Relaxed point defects in CuAlI4 (I-4)

Each is one defect in a periodic cell, named by the atoms that it adds and removes. Nearby atoms may have rearranged, and its site needn't be the most stable one. Unless it was free, the lattice is the bulk crystal's, which may come from another functional.

One I vacancy (Al8Cu8I31, charge +1), loosely relaxed in r2SCAN:
47
Lattice="-12.6229 0 0 0 -12.6229 0 -6.3115 -6.3115 11.4128" pbc="T T T"
Cu -6.282 -6.31 0.006
I -4.814 -11.001 1.417
I -7.769 -7.935 1.426
I -1.507 -7.884 1.373
I -11.114 -4.666 1.407
I -4.821 -4.675 1.419
I -1.512 -1.652 1.424
I -7.768 -1.627 1.415
Al -6.298 -9.479 2.842
Al -12.606 -3.166 2.842
Al -6.298 -3.152 2.851
Al -13.118 -8.841 3.427
I -11.099 -14.289 4.261
I -4.773 -14.312 4.302
I -7.843 -10.967 4.255
I -14.088 -10.931 4.327
I -10.953 -7.956 4.254
I -4.765 -7.999 4.287
I -14.135 -4.636 4.285
I -7.823 -4.625 4.293
Cu -9.458 -15.765 5.687
Cu -15.786 -9.443 5.746
Cu -3.165 -3.172 5.72
Cu -9.398 -9.56 5.787
I -14.308 -14.146 7.116
I -7.992 -14.139 7.118
I -10.963 -11.102 7.143
I -4.635 -11.093 7.128
I -14.24 -7.839 7.117
I -7.988 -7.822 7.091
I -4.629 -4.834 7.108
I -10.955 -4.749 7.121
Al -15.735 -6.291 8.544
Al -9.497 -6.31 8.519
Al -15.777 -12.626 8.564
Al -9.469 -12.636 8.561
I -7.865 -17.521 9.939
I -14.238 -17.451 10.001
I -17.326 -14.105 9.991
I -10.974 -14.116 10.005
I -14.235 -11.167 9.991
I -7.969 -11.12 9.991
I -17.123 -7.901 10.002
I -10.975 -7.791 9.983
Cu -6.637 -6.918 10.852
Cu -18.894 -12.527 11.352
Cu -12.611 -6.319 11.406

One I vacancy (Al8Cu8I31, charge -1), loosely relaxed in r2SCAN:
47
Lattice="-12.6229 0 0 0 -12.6229 0 -6.3115 -6.3115 11.4128" pbc="T T T"
Cu -0.138 -6.401 0.034
Cu -6.267 -6.325 0.036
Cu -12.58 -11.934 0.658
I -4.738 -10.97 1.402
I -1.578 -8.024 1.393
I -11.238 -4.734 1.431
I -4.793 -4.662 1.425
I -7.709 -1.583 1.394
I -1.444 -1.574 1.396
I -7.708 -7.962 1.468
Al -12.719 -10.179 2.209
Al -12.662 -3.135 2.833
Al -6.261 -3.115 2.846
Al -6.213 -9.49 2.878
I -11.067 -8.578 3.701
I -11.088 -14.276 4.222
I -4.739 -14.271 4.286
I -14.261 -11.029 4.307
I -7.655 -11.042 4.313
I -4.758 -7.979 4.337
I -14.161 -4.607 4.312
I -7.816 -4.583 4.256
Cu -9.536 -9.616 5.474
Cu -9.495 -15.754 5.673
Cu -15.763 -15.74 5.738
Cu -15.775 -9.517 5.717
I -8.147 -7.857 6.936
I -10.988 -4.797 7.009
I -8.002 -14.173 7.13
I -10.965 -11.151 7.051
I -14.307 -14.12 7.179
I -4.648 -11.072 7.247
I -4.612 -4.732 7.174
I -14.434 -7.87 7.305
Al -9.488 -12.619 8.534
Al -9.496 -6.3 8.47
Al -15.8 -12.633 8.637
Al -15.756 -6.169 8.711
I -7.998 -17.489 9.938
I -14.069 -17.312 9.949
I -11.003 -7.788 9.93
I -11.008 -14.099 9.966
I -7.964 -11.148 9.965
I -17.308 -14.123 10.074
I -14.256 -11.167 10.073
I -17.274 -7.238 10.464
Cu -12.545 -18.877 11.394

One Al vacancy (Al7Cu8I32, charge -3), relaxed in r2SCAN:
47
Lattice="-12.6229 0 0 0 -12.6229 0 -6.3115 -6.3115 11.4128" pbc="T T T"
Cu -6.302 -12.587 0.018
Cu -6.321 -6.335 0.016
Cu -12.377 -12.623 0.074
Cu -0.242 -6.31 0.083
I -10.887 -11.169 1.404
I -4.836 -10.953 1.398
I -7.794 -7.967 1.395
I -1.731 -7.782 1.395
I -11.197 -4.653 1.363
I -1.42 -1.659 1.355
I -4.838 -4.731 1.472
I -7.784 -1.58 1.464
Al -12.621 -3.153 2.839
Al -6.318 -9.463 2.867
Al -6.315 -3.156 2.853
I -4.736 -14.311 4.241
I -7.886 -4.628 4.244
I -11.143 -14.294 4.318
I -14.306 -11.198 4.307
I -7.817 -10.889 4.342
I -4.815 -8.043 4.345
I -10.938 -7.719 4.316
I -14.108 -4.633 4.314
Cu -3.157 -9.712 5.621
Cu -9.474 -9.22 5.623
Cu -9.503 -15.763 5.691
Cu -15.748 -3.167 5.693
I -10.917 -11.045 6.953
I -14.324 -7.884 6.952
I -8.002 -14.149 7.121
I -4.622 -4.785 7.117
I -14.377 -14.192 7.237
I -4.721 -11.142 7.24
I -10.868 -4.732 7.247
I -7.907 -7.792 7.252
Al -9.509 -12.53 8.468
Al -15.734 -6.403 8.462
Al -15.871 -12.664 8.65
Al -9.376 -6.267 8.658
I -14.207 -17.533 9.881
I -11.042 -14.024 9.883
I -7.985 -11.058 9.874
I -17.251 -7.879 9.869
I -14.251 -11.157 9.997
I -10.995 -7.775 10.005
I -7.891 -17.481 10.17
I -17.347 -14.075 10.168

One interstitial I atom (Al8Cu8I33, charge +1), loosely relaxed in r2SCAN:
49
Lattice="-12.6229 0 0 0 -12.6229 0 -6.3115 -6.3115 11.4128" pbc="T T T"
Cu -6.309 -12.583 0.09
Cu -12.598 -0.538 0.24
I -11.055 -9.803 1.048
I -7.697 -7.75 1.279
I -1.656 -7.509 1.32
I -11.145 -4.737 1.331
I -4.802 -4.653 1.371
I -1.719 -2.031 1.439
I -4.853 -10.907 1.457
I -7.736 -1.656 1.48
I -11.125 -12.365 2.255
Al -6.317 -9.289 2.792
Al -12.81 -3.514 2.811
Al -12.72 -8.803 2.852
Al -6.256 -3.192 2.873
I -14.091 -10.584 4.05
I -7.943 -10.676 4.202
I -4.815 -7.811 4.243
I -11.243 -14.678 4.335
I -4.759 -14.361 4.347
I -7.802 -4.703 4.264
I -11.161 -7.573 4.443
I -14.211 -4.82 4.471
Cu -3.118 -9.248 5.595
Cu -9.53 -9.222 5.698
Cu -9.292 -3.273 5.803
Cu -15.814 -3.22 5.801
I -4.542 -11.035 6.849
I -8.013 -13.917 6.866
I -11.042 -10.946 6.955
I -14.273 -14.178 7.116
I -7.973 -7.703 7.141
I -14.283 -7.797 7.197
I -4.692 -4.807 7.242
I -10.795 -4.612 7.415
Al -15.732 -12.498 8.376
Al -9.503 -12.443 8.354
Al -15.831 -6.359 8.635
Al -9.346 -6.275 8.752
I -17.463 -13.892 9.672
I -7.948 -10.935 9.711
I -10.915 -13.954 9.856
I -14.267 -11.059 9.89
I -17.298 -8 9.945
I -11.008 -7.733 10.033
I -14.351 -17.497 10.114
I -7.734 -17.663 10.344
Cu -12.547 -12.483 11.238
Cu -6.405 -12.428 11.168

One interstitial I atom (Al8Cu8I33, charge -1), relaxed in r2SCAN:
49
Lattice="-12.6229 0 0 0 -12.6229 0 -6.3115 -6.3115 11.4128" pbc="T T T"
Cu -12.609 -6.468 0.013
Cu -6.378 -12.361 0.079
I -4.663 -3.555 1.199
I -1.404 -1.579 1.191
I -8.27 -8.529 1.329
I -11.168 -11.139 1.421
I -11.175 -4.739 1.363
I -1.436 -8.094 1.458
I -7.942 -1.257 1.504
I -4.837 -10.941 1.586
I -5.031 -6.937 2.048
Al -12.644 -3.114 2.702
Al -12.6 -9.611 2.885
Al -6.245 -9.164 2.914
Al -6.28 -2.67 2.855
I -14.27 -4.505 4.111
I -7.692 -4.451 4.083
I -11.132 -14.278 4.168
I -14.107 -11.104 4.335
I -7.845 -10.902 4.333
I -11.139 -8.096 4.325
I -4.873 -13.972 4.561
I -5.001 -8.477 5.193
Cu -9.379 -3.091 5.503
Cu -3.181 -15.625 5.632
Cu -9.495 -9.575 5.753
Cu -15.509 -9.702 5.96
I -10.919 -4.754 6.799
I -8.006 -14.099 7.018
I -4.572 -4.796 6.964
I -14.227 -14.243 7.178
I -11.026 -11.123 7.231
I -14.132 -7.857 7.15
I -8.126 -7.863 7.213
I -4.411 -11.198 7.533
Al -15.711 -6.293 8.421
Al -9.528 -6.138 8.441
Al -9.579 -12.782 8.54
Al -15.627 -12.85 8.815
I -11.053 -14.486 9.719
I -7.904 -17.331 9.831
I -17.272 -7.747 9.838
I -14.277 -17.375 9.857
I -11.111 -7.453 9.916
I -17.341 -14.323 10.032
I -8.075 -11.379 10.084
I -14.068 -11.467 10.298
Cu -6.291 -6.234 11.19
Cu -12.827 -13.423 11.39

One interstitial Cu atom (Al8Cu9I32, charge +1), relaxed in r2SCAN:
49
Lattice="-12.6229 0 0 0 -12.6229 0 -6.3115 -6.3115 11.4128" pbc="T T T"
Cu -6.295 -12.617 0.036
Cu -12.638 -6.318 0.035
I -11.178 -11.042 1.426
I -4.819 -10.982 1.416
I -1.496 -7.953 1.41
I -7.762 -7.894 1.424
I -11.16 -4.668 1.399
I -4.773 -4.657 1.429
I -7.768 -1.652 1.385
I -1.53 -1.649 1.428
Al -12.633 -9.48 2.847
Al -6.301 -9.449 2.849
Al -12.643 -3.235 2.894
Al -6.287 -3.075 2.894
I -7.841 -10.94 4.248
I -11.09 -7.995 4.25
I -11.148 -14.335 4.292
I -4.735 -14.261 4.304
I -14.153 -10.949 4.293
I -4.766 -7.989 4.288
I -14.191 -4.677 4.303
I -7.774 -4.612 4.288
Cu -15.778 -15.782 5.748
Cu -15.777 -9.469 5.713
Cu -9.465 -9.467 5.666
Cu -9.455 -3.157 5.693
I -8.014 -14.098 7.12
I -4.639 -11.088 7.126
I -10.988 -11.05 7.103
I -7.944 -7.887 7.112
I -14.298 -7.844 7.129
I -10.914 -4.83 7.103
I -14.303 -14.153 7.161
I -4.637 -4.778 7.16
Al -9.547 -12.604 8.51
Al -9.388 -6.324 8.503
Al -15.791 -12.613 8.565
Al -15.769 -6.315 8.562
I -14.209 -17.482 9.985
I -7.962 -17.472 10.01
I -17.341 -14.077 9.993
I -10.965 -14.087 10.02
I -14.255 -11.129 9.994
I -7.956 -11.094 9.975
I -17.295 -7.805 9.995
I -10.96 -7.834 9.974
Cu -12.619 -12.607 11.373
Cu -9.458 -9.471 11.4
Cu -6.309 -6.322 11.359

One interstitial Al atom (Al9Cu8I32, charge +3), relaxed in r2SCAN:
49
Lattice="-12.6229 0 0 0 -12.6229 0 -6.3115 -6.3115 11.4128" pbc="T T T"
Al -3.141 -3.15 0.001
Cu -6.774 -12.2 0.384
Cu -12.16 -6.736 0.392
I -4.878 -10.901 1.432
I -1.427 -8.048 1.435
I -11.061 -4.692 1.375
I -4.813 -4.561 1.407
I -1.486 -1.746 1.423
I -7.862 -1.631 1.353
I -7.906 -7.88 1.532
I -11.034 -11.07 1.578
Al -12.595 -9.544 2.944
Al -6.342 -9.39 2.915
Al -12.585 -3.46 2.985
Al -6.345 -2.859 2.975
I -11.212 -14.415 4.304
I -4.676 -14.159 4.298
I -14.185 -11.002 4.304
I -7.821 -10.935 4.321
I -11.115 -7.985 4.336
I -4.757 -7.936 4.287
I -14.258 -4.806 4.285
I -7.718 -4.535 4.285
Cu -9.445 -15.774 5.703
Cu -9.455 -9.454 5.692
Cu -3.177 -9.473 5.702
Cu -15.775 -3.175 5.72
I -14.302 -14.147 7.084
I -8.08 -14.019 7.113
I -4.701 -11.079 7.102
I -11.082 -10.973 7.125
I -14.271 -7.87 7.114
I -7.823 -7.924 7.11
I -10.837 -4.879 7.12
I -4.645 -4.806 7.078
Al -9.748 -12.647 8.432
Al -9.155 -6.253 8.424
Al -15.853 -12.654 8.469
Al -15.728 -6.292 8.483
I -14.215 -17.352 9.862
I -17.353 -14.212 9.864
I -7.92 -17.372 10.046
I -10.986 -14.168 10.041
I -14.35 -11.186 9.953
I -8.032 -11.12 10
I -17.225 -7.76 9.976
I -10.841 -7.791 9.99
Cu -18.499 -18.472 11.032
Cu -13.057 -13.089 10.994

Cu in place of one Al atom (Al7Cu9I32, charge -2), relaxed in r2SCAN:
48
Lattice="-12.6229 0 0 0 -12.6229 0 -6.3115 -6.3115 11.4128" pbc="T T T"
Cu -6.309 -12.598 0.009
Cu -6.319 -6.337 0.016
Cu -12.488 -12.573 0.061
Cu -0.132 -6.355 0.081
I -11.077 -10.994 1.397
I -4.839 -10.975 1.421
I -7.798 -7.956 1.418
I -1.561 -7.924 1.413
I -11.167 -4.665 1.388
I -4.835 -4.703 1.446
I -7.788 -1.608 1.437
I -1.444 -1.635 1.379
Cu -12.635 -9.473 2.845
Al -12.621 -3.149 2.832
Al -6.318 -9.464 2.873
Al -6.314 -3.155 2.852
I -11.115 -14.289 4.285
I -4.766 -14.308 4.268
I -14.159 -11.026 4.3
I -7.833 -10.912 4.322
I -4.796 -8.018 4.319
I -11.106 -7.916 4.302
I -14.125 -4.631 4.29
I -7.86 -4.628 4.267
Cu -15.725 -9.593 5.629
Cu -9.528 -9.33 5.637
Cu -9.498 -15.767 5.693
Cu -15.752 -3.161 5.696
I -10.923 -11.106 7.048
I -14.323 -7.829 7.043
I -7.998 -14.174 7.14
I -10.926 -4.78 7.147
I -4.626 -4.761 7.133
I -14.331 -14.153 7.161
I -4.66 -11.094 7.178
I -7.972 -7.838 7.187
Al -9.48 -12.587 8.533
Al -15.766 -6.348 8.526
Al -15.821 -12.631 8.592
Al -9.436 -6.294 8.589
I -7.938 -11.118 9.935
I -17.301 -7.822 9.928
I -14.247 -17.484 9.962
I -10.996 -14.076 9.973
I -14.226 -11.154 9.984
I -11.018 -7.782 9.981
I -7.948 -17.477 10.07
I -17.298 -14.075 10.08

Al in place of one Cu atom (Al9Cu7I32, charge +2), loosely relaxed in r2SCAN:
48
Lattice="-12.6229 0 0 0 -12.6229 0 -6.3115 -6.3115 11.4128" pbc="T T T"
Cu -6.314 -12.626 0.04
Cu -6.312 -6.313 0.005
I -11.185 -11.046 1.411
I -4.825 -10.991 1.411
I -1.504 -7.951 1.366
I -7.786 -7.947 1.416
I -11.121 -4.673 1.374
I -4.842 -4.672 1.413
I -7.807 -1.635 1.405
I -1.443 -1.584 1.411
Al -6.304 -9.461 2.85
Al -6.322 -3.158 2.846
Al -12.757 -9.375 2.939
Al -12.492 -3.248 2.941
I -11.023 -8.029 4.2
I -14.221 -4.595 4.202
I -11.087 -14.3 4.334
I -4.813 -14.263 4.26
I -7.806 -10.981 4.269
I -14.155 -10.946 4.34
I -4.773 -7.987 4.284
I -7.837 -4.639 4.289
Cu -9.385 -15.756 5.72
Cu -3.18 -15.691 5.685
Cu -9.448 -9.554 5.687
Cu -3.235 -9.488 5.732
I -14.297 -14.151 7.128
I -10.957 -11.092 7.123
I -7.997 -7.844 7.074
I -4.629 -4.779 7.071
I -7.958 -14.125 7.151
I -4.673 -11.117 7.151
I -14.328 -7.905 7.208
I -10.917 -4.713 7.198
Al -9.568 -6.439 8.465
Al -15.68 -6.177 8.47
Al -15.777 -12.629 8.563
Al -9.476 -12.613 8.562
I -7.898 -17.496 9.994
I -14.256 -17.426 10.041
I -17.297 -14.114 10.006
I -10.984 -14.091 10.003
I -14.26 -11.16 10.002
I -7.944 -11.134 9.999
I -17.358 -7.754 9.988
I -10.984 -7.816 10.038
Cu -6.312 -12.624 11.369
Al -6.314 -6.315 11.406
